Relaxed structures from a DFT study of these cases:
- an N vacancy with added 2 H near the interface of SiO2 on GaN(1-100)
- an N vacancy near the interface of SiO2 on GaN(1-100)

They can include metastable forms and reference structures, such as a clean host or a free molecule. Learned potentials proposed many of the starting structures, and made any amorphous part.

A periodic cell (Ga80H4N79O70Si35, charge +3), relaxed in HSE06:
268
Lattice="12.7344 0 0 0 10.3688 0 -0.7418 0.9081 25.2844" pbc="T T T"
N 10.876 4.696 0.478
Ga 10.89 2.719 0.608
Ga 1.391 2.784 0.649
N 4.569 4.819 0.605
Ga 10.925 7.928 0.637
Ga 1.388 8.033 0.603
N 10.84 9.884 0.633
N 1.451 10.019 0.583
N 7.709 4.612 0.709
N 1.38 4.738 0.652
Ga 7.731 8.004 0.68
Ga 4.584 2.864 0.771
Ga 4.54 8.039 0.759
N 4.609 9.996 0.802
Ga 7.72 2.688 0.921
N 7.687 9.966 0.892
Ga 12.511 0.234 1.472
Ga 12.482 5.423 1.473
N 12.505 2.182 1.56
Ga 6.153 5.421 1.632
Ga 9.322 5.365 1.565
Ga 2.961 5.47 1.558
N 9.337 7.31 1.619
N 12.54 7.375 1.578
Ga 9.331 0.206 1.704
Ga 2.977 0.275 1.66
N 9.386 2.149 1.723
N 2.969 2.225 1.654
N 2.919 7.411 1.653
N 6.146 7.361 1.66
Ga 6.133 0.259 1.805
N 6.1 2.198 1.81
N 12.498 4.79 3.348
Ga 12.503 2.828 3.39
N 2.962 4.813 3.41
N 9.335 4.778 3.429
Ga 9.34 7.981 3.444
Ga 12.521 8.016 3.401
N 12.515 9.979 3.361
Ga 9.357 2.826 3.504
Ga 2.956 2.857 3.464
N 6.141 4.804 3.478
Ga 2.936 8.029 3.469
Ga 6.147 8.005 3.485
N 9.339 9.936 3.515
N 2.955 9.986 3.478
Ga 6.136 2.855 3.574
N 6.138 9.953 3.589
Ga 10.951 0.237 4.348
Ga 1.344 0.261 4.333
Ga 1.348 5.441 4.303
Ga 10.937 5.432 4.321
Ga 7.754 0.239 4.42
Ga 4.53 0.258 4.418
N 1.349 2.215 4.36
N 4.524 2.211 4.434
N 7.759 2.197 4.434
N 10.952 2.192 4.397
Ga 7.751 5.434 4.363
Ga 4.535 5.452 4.36
N 1.347 7.391 4.391
N 4.534 7.396 4.401
N 7.749 7.377 4.402
N 10.946 7.381 4.376
Ga 1.356 2.86 6.178
Ga 4.542 2.864 6.231
Ga 7.75 2.855 6.236
Ga 10.931 2.855 6.202
N 1.358 4.815 6.172
N 4.549 4.816 6.214
N 7.747 4.808 6.219
N 10.928 4.81 6.189
Ga 1.361 8.043 6.206
Ga 4.542 8.041 6.22
Ga 7.744 8.035 6.218
Ga 10.94 8.035 6.197
N 1.355 9.998 6.196
N 10.935 9.989 6.213
N 4.538 9.99 6.253
N 7.745 9.985 6.262
Ga 2.941 0.274 7.107
Ga 6.137 0.268 7.124
Ga 9.345 0.271 7.112
Ga 12.516 0.271 7.108
N 2.94 2.225 7.126
N 6.149 2.224 7.149
N 12.511 2.223 7.139
Ga 2.946 5.462 7.088
Ga 6.146 5.459 7.102
Ga 9.343 5.455 7.1
Ga 12.514 5.461 7.091
N 9.35 7.406 7.142
N 9.344 2.224 7.166
N 2.946 7.412 7.161
N 6.141 7.408 7.155
N 12.521 7.412 7.182
Ga -0.227 2.883 8.936
Ga 2.96 2.881 8.923
N 2.951 4.835 8.943
Ga 9.347 8.067 8.944
Ga 6.148 2.881 8.952
Ga 9.323 2.881 8.975
N -0.222 4.84 8.963
N 6.15 4.835 8.964
N 9.341 4.834 8.975
Ga -0.196 8.065 9.004
Ga 2.96 8.066 8.979
Ga 6.131 8.063 8.969
N -0.222 10.016 8.98
N 2.954 10.012 8.961
N 6.132 10.01 8.973
N 9.328 10.02 8.98
N 1.361 2.227 9.846
Ga 1.376 5.515 9.836
Ga 4.546 5.488 9.835
Ga 7.735 5.466 9.843
Ga 10.933 5.492 9.842
Ga 1.389 10.639 9.847
Ga 7.713 10.68 9.842
Ga 10.913 10.668 9.831
N 4.556 2.237 9.857
N 7.728 2.267 9.94
N 10.922 2.253 9.922
N 4.533 7.438 9.946
N 7.763 7.416 9.875
N 10.924 7.44 9.942
Ga 4.538 10.65 9.869
N 1.403 7.459 10.007
Ga 4.551 2.9 11.644
Ga 1.413 2.962 11.589
Ga 7.732 8.123 11.636
Ga 10.9 2.939 11.716
N 1.374 4.902 11.665
N 4.558 4.857 11.656
N 1.367 9.987 11.75
N 4.498 10.027 11.706
N 7.704 10.05 11.671
N 10.936 10.023 11.744
Ga 7.688 2.885 11.778
N 7.758 4.846 11.757
N 10.904 4.887 11.755
Ga 4.535 8.091 11.778
Ga 10.964 8.087 11.752
Ga 1.435 8.05 11.891
Ga -0.201 10.781 12.338
N 2.946 2.295 12.518
Ga 9.318 5.618 12.456
N 9.328 2.233 12.621
N -0.184 2.284 12.578
Ga -0.184 5.427 12.646
Ga 2.985 5.477 12.606
Ga 6.112 5.451 12.627
O -0.213 7.34 12.578
N 6.204 7.403 12.568
Ga 6.093 10.616 12.647
Ga 9.287 10.672 12.57
N 6.092 2.212 12.733
Ga 2.962 10.689 12.716
N 9.359 7.511 12.758
N 3.02 7.435 13.04
H 9.354 2.476 13.61
Si 2.903 2.954 14.149
O 2.894 4.538 14.125
Si 0.028 2.866 14.229
O -0.218 4.445 14.19
O 6.081 4.491 14.171
Si 6.217 8.021 14.209
O 5.993 9.597 14.162
O 9.15 9.882 14.18
H 2.803 10.347 14.194
Si 5.778 2.932 14.336
Si 9.054 8.312 14.34
O 1.494 2.413 14.754
O 4.287 2.462 14.812
Si 3.498 7.527 14.841
O 5.066 7.083 14.852
O 7.662 7.669 14.857
O 11.652 2.008 15.06
O 10.099 5.344 15.242
O 6.698 2.295 15.474
O 10.142 7.961 15.48
O 3.631 8.945 15.649
O 2.641 6.54 15.798
Si 10.728 6.626 16.052
O -0.48 6.833 16.359
O 8.135 4.09 16.618
Si 9.632 4.52 16.599
Si 11.512 2.064 16.675
Si 7.322 2.683 16.894
O 10.654 3.409 17.001
O 8.267 1.426 17.141
O 10.756 0.809 17.32
O 0.225 2.294 17.287
Si 3.915 9.114 17.261
Si 2.796 6.36 17.431
O 10.008 5.936 17.503
O 0.48 9.021 17.559
O 2.812 10.222 17.687
Si 0.105 7.471 17.764
O 3.703 7.619 17.871
O 3.423 4.983 17.98
O 5.309 9.569 17.959
O 1.322 6.492 18.098
Si 9.373 0.928 18.183
O 6.429 3.051 18.151
Si 1.499 9.848 18.541
O 11.605 7.405 18.814
O 8.995 9.873 18.765
Si 0.556 2.305 18.882
O 1.733 3.324 19.095
Si 10.27 6.586 19.126
O 0.893 0.777 19.247
O 9.498 2.088 19.301
Si 3.152 4.014 19.275
O 4.248 2.852 19.404
O 8.935 7.402 19.363
Si 5.812 2.546 19.567
O 1.899 8.774 19.648
Si 5.616 9.836 19.561
O 6.115 0.986 19.716
O 12.008 2.819 19.696
Si 8.502 8.872 19.931
O 6.892 8.938 20.061
O 10.533 5.454 20.193
Si 10.684 2.24 20.41
O 4.265 9.674 20.448
O 3.103 4.815 20.658
O 11.005 0.751 20.871
O 6.466 3.263 20.854
Si 2.971 8.759 20.858
O 3.595 7.313 21.009
O 5.548 5.663 21.182
O 8.243 5.119 21.264
O 9.386 9.108 21.265
O 10.18 3.277 21.529
Si 9.812 4.847 21.542
Si 3.966 5.86 21.511
Si 6.732 4.656 21.627
O 12.037 8.881 21.83
Si 10.732 9.851 21.83
O 2.045 9.13 22.103
Si 0.586 9.238 22.803
O 10.386 5.554 22.885
O 3.539 5.72 23.073
O 0.311 10.823 23.1
O 6.683 4.648 23.236
O 10.531 10.463 23.291
O 2.618 0.875 23.823
O 8.204 11.021 23.812
O 8.286 6.57 23.933
O 5.419 11.051 23.87
O 5.635 6.819 24.115
Si 1.083 1.263 24.24
Si 9.878 6.415 24.18
O 0.581 8.386 24.161
Si 9.724 1.041 24.284
O 0.759 2.822 24.339
Si 6.901 5.86 24.274
Si 4.043 6.589 24.338
O 10.05 2.606 24.371
O 10.444 7.885 24.366
Si 6.85 1.142 24.532
Si 4.021 1.286 24.477
O 4.069 2.877 24.518
O 3.462 8.06 24.486
H 7.061 8.707 24.452
O 6.952 2.71 24.659
H 0.659 5.997 24.976

A periodic cell (Ga80H4N79O70Si35, charge +2, net moment 1 μB), relaxed in HSE06:
268
Lattice="12.7344 0 0 0 10.3688 0 -0.7418 0.9081 25.2844" pbc="T T T"
N 10.861 4.692 0.516
Ga 10.875 2.716 0.627
N 4.549 4.812 0.613
Ga 1.37 8.028 0.603
N 1.435 10.016 0.601
Ga 1.376 2.778 0.677
N 7.692 4.6 0.729
N 1.361 4.732 0.677
Ga 10.909 7.926 0.668
Ga 7.717 7.998 0.701
N 10.827 9.878 0.654
Ga 4.568 2.858 0.791
Ga 4.526 8.029 0.778
N 4.596 9.987 0.826
Ga 7.705 2.681 0.944
N 7.673 9.962 0.915
Ga 12.496 0.226 1.493
Ga 12.464 5.418 1.501
N 12.49 2.175 1.586
Ga 6.136 5.411 1.644
Ga 9.303 5.357 1.588
Ga 2.946 5.464 1.574
N 9.319 7.303 1.648
N 12.53 7.37 1.603
Ga 9.319 0.198 1.724
Ga 2.961 0.266 1.679
N 9.371 2.141 1.745
N 2.954 2.218 1.679
N 2.899 7.404 1.667
N 6.131 7.352 1.682
Ga 6.12 0.251 1.827
N 6.084 2.19 1.833
Ga 12.487 2.818 3.415
N 2.946 4.805 3.431
N 12.482 4.781 3.377
Ga 12.508 8.007 3.426
N 12.5 9.969 3.384
Ga 2.942 2.849 3.488
Ga 9.342 2.816 3.527
N 6.126 4.796 3.497
N 9.318 4.768 3.455
Ga 2.919 8.018 3.486
Ga 6.135 7.993 3.508
Ga 9.325 7.97 3.471
N 9.326 9.926 3.536
N 2.939 9.976 3.498
Ga 6.122 2.847 3.597
N 6.126 9.942 3.61
Ga 1.333 5.43 4.332
Ga 1.328 0.249 4.357
Ga 4.516 0.247 4.436
Ga 7.742 0.226 4.444
Ga 10.937 0.225 4.373
N 1.334 2.205 4.384
N 10.937 2.18 4.421
Ga 4.52 5.441 4.385
Ga 7.735 5.422 4.391
Ga 10.92 5.42 4.35
N 1.333 7.381 4.416
N 4.519 7.385 4.417
N 7.737 7.366 4.432
N 10.932 7.37 4.404
N 4.51 2.201 4.455
N 7.745 2.185 4.457
Ga 1.339 2.846 6.204
Ga 10.914 2.838 6.229
N 1.339 4.802 6.2
N 4.533 4.805 6.24
N 7.733 4.794 6.247
N 10.91 4.794 6.216
Ga 1.343 8.027 6.235
Ga 4.531 8.027 6.237
Ga 10.926 8.018 6.23
N 1.339 9.984 6.217
N 10.921 9.971 6.234
Ga 7.738 2.84 6.262
Ga 4.529 2.852 6.254
Ga 7.735 8.019 6.253
N 4.526 9.977 6.265
N 7.735 9.969 6.283
Ga 2.93 0.261 7.122
N 2.927 2.213 7.143
Ga 2.928 5.447 7.119
Ga 6.133 5.443 7.135
Ga 9.329 5.436 7.14
Ga 12.494 5.443 7.127
Ga 6.125 10.622 7.142
Ga 9.333 10.617 7.144
Ga 12.498 10.62 7.136
N 6.135 2.21 7.167
N 9.33 2.204 7.192
N 12.494 2.204 7.161
N 2.936 7.397 7.174
N 6.125 7.392 7.173
N 9.343 7.387 7.186
N 12.503 7.395 7.216
Ga 2.95 2.87 8.943
Ga -0.25 2.86 8.962
Ga 6.137 2.865 8.975
Ga 9.309 2.857 9.006
N -0.247 4.815 8.993
N 2.928 4.822 8.975
N 6.135 4.818 8.995
N 9.326 4.81 9.009
Ga -0.213 8.038 9.05
Ga 6.119 8.044 8.99
Ga 9.34 8.033 9.004
Ga 2.957 8.052 8.992
N -0.238 9.991 9.006
N 2.946 9.998 8.966
N 6.12 9.992 8.98
N 9.317 9.987 9.007
Ga 1.383 10.636 9.848
N 1.349 2.221 9.852
N 4.544 2.222 9.869
N 10.905 2.209 9.945
Ga 7.723 5.441 9.895
Ga 10.915 5.447 9.908
Ga 1.345 5.491 9.879
Ga 4.527 5.474 9.867
N 7.739 7.39 9.894
Ga 4.53 10.634 9.883
Ga 10.897 10.624 9.871
Ga 7.696 10.659 9.861
N 7.713 2.247 9.961
N 1.4 7.431 10.001
N 4.522 7.423 9.963
N 10.932 7.398 10.033
Ga 1.392 2.929 11.609
Ga 4.545 2.889 11.659
Ga 10.873 2.874 11.749
N 4.522 4.845 11.684
N 1.312 4.891 11.719
Ga 7.7 8.095 11.66
N 1.396 10.008 11.726
N 4.498 10.005 11.707
N 7.677 10.026 11.671
Ga 7.672 2.866 11.809
N 7.744 4.823 11.804
N 10.862 4.811 11.791
Ga 4.521 8.07 11.806
N 10.911 9.974 11.799
Ga 10.955 8.025 11.879
Ga 1.403 8.068 11.877
Ga -0.203 10.711 12.342
N 2.941 2.281 12.512
N -0.189 2.21 12.575
Ga 9.303 5.584 12.572
N 6.177 7.376 12.601
Ga 9.249 10.642 12.6
N 6.075 2.187 12.745
N 9.303 2.197 12.652
Ga 6.086 5.428 12.661
Ga 2.946 5.462 12.651
Ga 6.085 10.591 12.667
Ga 2.971 10.679 12.716
Ga -0.248 5.247 12.775
N 9.259 7.508 12.753
N 3.008 7.422 13.046
O 11.863 6.866 13.53
H 9.325 2.44 13.642
O 2.824 4.489 14.149
Si 2.891 2.906 14.157
O 6.017 4.458 14.191
Si 6.199 7.996 14.249
O 5.949 9.568 14.172
O 8.969 9.9 14.203
H 2.817 10.312 14.183
Si 0.043 2.675 14.259
O -0.233 4.24 14.289
Si 5.76 2.893 14.36
Si 9.007 8.324 14.363
O 1.528 2.263 14.747
O 4.268 2.415 14.815
Si 3.472 7.527 14.849
O 5.036 7.065 14.883
O 7.64 7.654 14.916
O 11.729 1.745 15.069
O 10.148 5.459 15.065
Si 11.213 6.735 15.055
O 10.277 8.016 15.285
O 6.654 2.235 15.495
O 3.602 8.946 15.643
O 2.578 6.548 15.771
O -0.426 6.764 16.186
O 8.237 4.072 16.251
Si 9.698 4.669 16.474
Si 11.527 2.084 16.655
O 10.685 3.444 16.713
Si 7.455 2.75 16.791
O 8.382 1.479 17.062
O 0.234 2.41 17.271
Si 3.849 9.114 17.262
O 10.833 0.863 17.424
Si 2.683 6.371 17.41
O 0.428 8.967 17.49
Si -0.03 7.42 17.63
O 9.763 5.68 17.693
O 2.734 10.215 17.665
O 3.314 4.989 17.935
O 3.607 7.619 17.86
O 5.247 9.566 17.949
O 6.661 3.154 18.121
O 1.208 6.482 18.06
Si 9.401 0.984 18.189
Si 1.406 9.806 18.491
O 11.461 7.385 18.632
O 8.961 9.946 18.767
Si 0.548 2.302 18.862
Si 10.147 6.533 19.016
O 0.76 0.735 19.164
O 1.819 3.182 19.167
Si 3.168 4.018 19.238
O 9.497 2.156 19.301
O 4.378 2.976 19.261
O 8.871 7.443 19.353
Si 5.924 2.629 19.472
Si 5.592 9.89 19.533
O 6.104 1.046 19.617
O 1.855 8.788 19.637
O 12.028 2.86 19.697
Si 8.482 8.906 19.906
O 6.865 9.01 20.057
O 10.555 5.621 20.272
Si 10.686 2.31 20.405
O 4.237 9.721 20.43
O 3.132 4.826 20.625
O 6.515 3.306 20.819
Si 2.945 8.79 20.827
O 10.985 0.825 20.907
O 3.581 7.343 20.996
O 5.556 5.697 21.195
O 8.253 5.189 21.304
O 9.359 9.166 21.251
O 10.195 3.357 21.519
Si 9.835 4.933 21.543
Si 3.967 5.887 21.486
Si 6.751 4.69 21.618
O 12.017 8.923 21.819
Si 10.707 9.892 21.814
O 2.029 9.153 22.09
Si 0.568 9.26 22.788
O 10.39 5.558 22.944
O 3.533 5.739 23.054
O 0.298 10.844 23.111
O 6.678 4.648 23.236
O 10.516 10.456 23.305
O 2.604 0.866 23.85
O 8.191 11.018 23.839
O 5.405 11.043 23.896
O 8.273 6.577 23.982
O 5.624 6.811 24.145
Si 9.868 6.417 24.214
O 0.567 8.408 24.154
Si 9.715 1.034 24.298
Si 1.07 1.265 24.257
Si 6.89 5.848 24.286
Si 4.029 6.585 24.337
O 10.04 2.599 24.397
O 0.757 2.825 24.367
O 10.437 7.885 24.409
Si 4.007 1.277 24.499
O 4.053 2.868 24.542
O 3.449 8.054 24.504
H 7.043 8.708 24.474
Si 6.837 1.139 24.553
O 6.929 2.707 24.68
H 0.637 5.983 24.999

A periodic cell (Ga80H4N79O70Si35, charge +2, net moment 1 μB), relaxed in HSE06:
268
Lattice="12.7344 0 0 0 10.3688 0 -0.7418 0.9081 25.2844" pbc="T T T"
N 10.862 4.713 0.518
Ga 10.885 2.741 0.63
Ga 1.387 2.795 0.638
N 1.371 4.752 0.646
N 4.562 4.839 0.598
Ga 10.92 7.944 0.639
Ga 1.383 8.046 0.606
N 1.45 10.03 0.583
N 7.698 4.633 0.718
Ga 7.729 8.025 0.678
N 10.834 9.903 0.662
Ga 4.58 2.884 0.764
Ga 4.535 8.058 0.753
N 4.608 10.015 0.801
Ga 7.716 2.71 0.925
N 7.684 9.988 0.899
Ga 12.512 0.25 1.479
Ga 12.477 5.441 1.479
Ga 2.954 5.487 1.548
N 2.965 2.244 1.648
N 12.508 2.198 1.565
Ga 6.143 5.443 1.628
Ga 9.309 5.387 1.577
N 9.329 7.331 1.621
N 2.917 7.427 1.648
N 12.537 7.392 1.581
Ga 9.324 0.227 1.718
Ga 2.976 0.294 1.656
N 9.376 2.169 1.734
N 6.14 7.383 1.653
Ga 6.129 0.28 1.807
N 6.093 2.218 1.809
Ga 12.506 2.847 3.394
N 2.961 4.831 3.397
N 9.329 4.798 3.435
N 12.5 4.809 3.35
Ga 9.337 8.003 3.443
Ga 12.523 8.038 3.4
N 12.52 10 3.367
Ga 9.352 2.847 3.513
Ga 2.955 2.877 3.459
N 6.135 4.824 3.47
Ga 6.144 8.027 3.478
Ga 2.938 8.051 3.459
N 2.958 10.007 3.474
N 9.336 9.957 3.526
Ga 6.131 2.876 3.573
N 6.135 9.974 3.591
Ga 1.35 0.282 4.337
Ga 1.353 5.462 4.296
Ga 10.937 5.453 4.316
Ga 4.529 0.28 4.425
Ga 7.75 0.26 4.428
Ga 10.953 0.259 4.352
N 1.353 2.236 4.36
N 4.521 2.232 4.435
N 7.751 2.217 4.435
N 10.952 2.214 4.395
Ga 4.53 5.473 4.35
Ga 7.743 5.455 4.357
N 1.354 7.412 4.38
N 4.532 7.417 4.39
N 7.743 7.398 4.39
N 10.947 7.402 4.364
Ga 1.363 2.881 6.179
Ga 4.539 2.882 6.236
Ga 7.744 2.873 6.24
Ga 10.933 2.875 6.202
N 1.37 4.835 6.158
N 4.546 4.834 6.196
N 7.739 4.826 6.204
N 10.931 4.83 6.177
Ga 1.376 8.069 6.193
Ga 4.542 8.066 6.208
Ga 7.74 8.058 6.206
Ga 10.948 8.06 6.183
N 1.369 10.023 6.194
N 10.943 10.012 6.209
N 4.54 10.014 6.258
N 7.744 10.007 6.266
Ga -0.207 0.295 7.11
Ga 2.946 0.297 7.131
Ga 6.139 0.287 7.14
Ga 9.352 0.29 7.118
N 2.941 2.249 7.136
N 12.516 2.248 7.13
Ga 2.954 5.485 7.08
Ga 6.139 5.478 7.083
Ga 9.338 5.476 7.072
Ga 12.525 5.485 7.065
N -0.197 7.433 7.146
N 6.135 7.428 7.132
N 9.351 7.425 7.104
N 6.143 2.242 7.154
N 9.342 2.244 7.156
N 2.957 7.437 7.155
Ga -0.221 2.904 8.932
Ga 2.957 2.897 8.942
N 6.136 4.841 8.931
N 9.329 4.847 8.936
N -0.2 4.863 8.93
N 2.968 4.855 8.928
Ga 6.127 8.084 8.947
Ga 9.353 8.093 8.904
Ga 6.14 2.886 8.965
Ga 9.319 2.891 8.97
Ga -0.164 8.101 8.962
Ga 2.982 8.104 8.977
N -0.199 10.044 8.962
N 2.96 10.048 8.982
N 6.141 10.031 8.99
N 9.348 10.042 8.975
Ga 1.4 5.548 9.798
Ga 4.557 5.509 9.828
Ga 7.714 5.475 9.794
Ga 10.934 5.513 9.755
N 7.754 7.425 9.803
N 10.952 7.455 9.842
N 1.354 2.263 9.86
N 4.549 2.252 9.882
N 7.726 2.273 9.937
N 10.923 2.28 9.897
Ga 1.375 10.67 9.903
Ga 4.547 10.662 9.908
Ga 7.741 10.691 9.859
Ga 10.952 10.694 9.855
N 1.43 7.49 9.982
N 4.549 7.462 9.954
Ga 1.369 2.972 11.615
N 1.399 4.935 11.636
N 4.571 4.867 11.641
Ga 7.729 8.144 11.559
Ga 10.993 8.169 11.62
Ga 4.532 2.908 11.674
Ga 10.889 2.909 11.702
N 7.729 4.804 11.694
N 10.901 4.88 11.662
N 7.741 10.068 11.696
N 10.988 10.082 11.702
Ga 7.68 2.844 11.796
Ga 4.582 8.108 11.808
N 4.526 10.046 11.758
N 1.381 10.065 11.76
Ga 1.487 8.15 11.86
Ga 9.295 5.615 12.255
Ga -0.198 5.542 12.397
O -0.179 7.401 12.43
N 9.348 7.487 12.455
N 9.324 2.199 12.644
N 2.904 2.347 12.562
Ga 6.129 5.438 12.624
Ga 3.009 5.549 12.554
N 6.262 7.39 12.556
Ga 9.36 10.605 12.629
N -0.221 2.488 12.654
Ga 6.133 10.601 12.696
Ga 2.951 10.724 12.75
N 6.067 2.199 12.762
Ga -0.191 10.689 12.792
N 3.092 7.467 13.051
H 9.366 2.5 13.617
O 2.932 4.66 14.091
Si 9.349 8.043 14.128
Si 2.863 3.082 14.158
O 6.101 4.47 14.168
O -0.414 4.865 14.232
Si 6.424 7.967 14.214
O 6.233 9.55 14.197
O 9.491 9.625 14.169
H 2.835 10.419 14.245
Si -0.092 3.1 14.261
Si 5.747 2.925 14.369
O 10.728 7.295 14.588
O 7.924 7.523 14.745
O 4.219 2.549 14.841
O 1.386 2.774 14.802
O 5.22 7.087 14.869
Si 3.633 7.505 14.86
O 11.487 2.411 15.135
Si 11.364 5.952 15.211
O 10.064 5.033 15.392
O 6.589 2.198 15.512
O 3.748 8.927 15.651
O 2.755 6.53 15.822
O -0.46 6.435 16.391
O 8.087 3.942 16.576
Si 11.406 2.201 16.759
Si 7.275 2.589 16.913
Si 9.517 4.544 16.853
O 8.175 1.302 17.2
O 10.704 0.845 17.261
O 0.173 2.345 17.272
O 10.563 3.439 17.33
Si 3.902 9.093 17.278
Si 2.815 6.337 17.464
O 0.39 8.829 17.493
O 2.703 10.124 17.622
Si 0.007 7.268 17.726
O 9.56 5.761 17.86
O 3.715 7.602 17.911
O 3.418 4.946 18.026
O 5.258 9.612 17.999
O 1.33 6.429 18.101
Si 9.35 0.858 18.19
O 6.403 2.981 18.186
Si 1.378 9.72 18.453
O 11.52 7.238 18.757
O 9.043 9.784 18.782
Si 0.519 2.242 18.86
O 1.745 3.198 19.115
O 0.754 11.039 19.112
Si 10.161 6.475 19.181
Si 3.129 3.955 19.302
O 9.472 1.973 19.358
O 4.236 2.81 19.446
Si 5.799 2.518 19.612
O 1.825 8.735 19.626
Si 5.584 9.824 19.605
O 12.004 2.775 19.714
O 8.948 7.391 19.656
O 6.082 0.963 19.821
Si 8.494 8.882 20.014
O 6.871 8.941 20.082
O 10.586 5.464 20.345
Si 10.676 2.203 20.43
O 4.213 9.628 20.459
O 3.076 4.748 20.695
Si 2.908 8.713 20.82
O 6.445 3.256 20.892
O 11.069 11.114 20.934
O 3.523 7.257 20.951
O 5.528 5.656 21.181
O 8.243 5.078 21.335
O 9.295 9.259 21.372
Si 3.941 5.834 21.498
O 10.161 3.227 21.557
Si 6.716 4.654 21.648
Si 9.82 4.807 21.604
O 11.983 8.853 21.878
Si 10.712 9.87 21.885
O 2.005 9.072 22.088
Si 0.561 9.209 22.807
O 10.372 5.472 22.986
O 3.536 5.739 23.072
O 0.327 10.803 23.098
O 6.626 4.672 23.261
O 10.566 10.48 23.361
O 2.625 0.878 23.817
O 8.214 11.04 23.828
O 5.426 11.07 23.875
O 8.276 6.582 23.95
O 5.629 6.861 24.132
Si 1.086 1.259 24.232
Si 9.866 6.408 24.21
O 0.572 8.373 24.177
Si 9.728 1.064 24.313
O 0.759 2.818 24.334
Si 6.885 5.883 24.283
Si 4.037 6.614 24.33
O 10.048 2.629 24.399
O 10.437 7.88 24.382
H 7.067 8.74 24.45
Si 6.856 1.162 24.538
Si 4.023 1.3 24.474
O 4.064 2.892 24.515
O 3.449 8.082 24.481
O 6.959 2.729 24.663
H 0.645 6.018 24.973
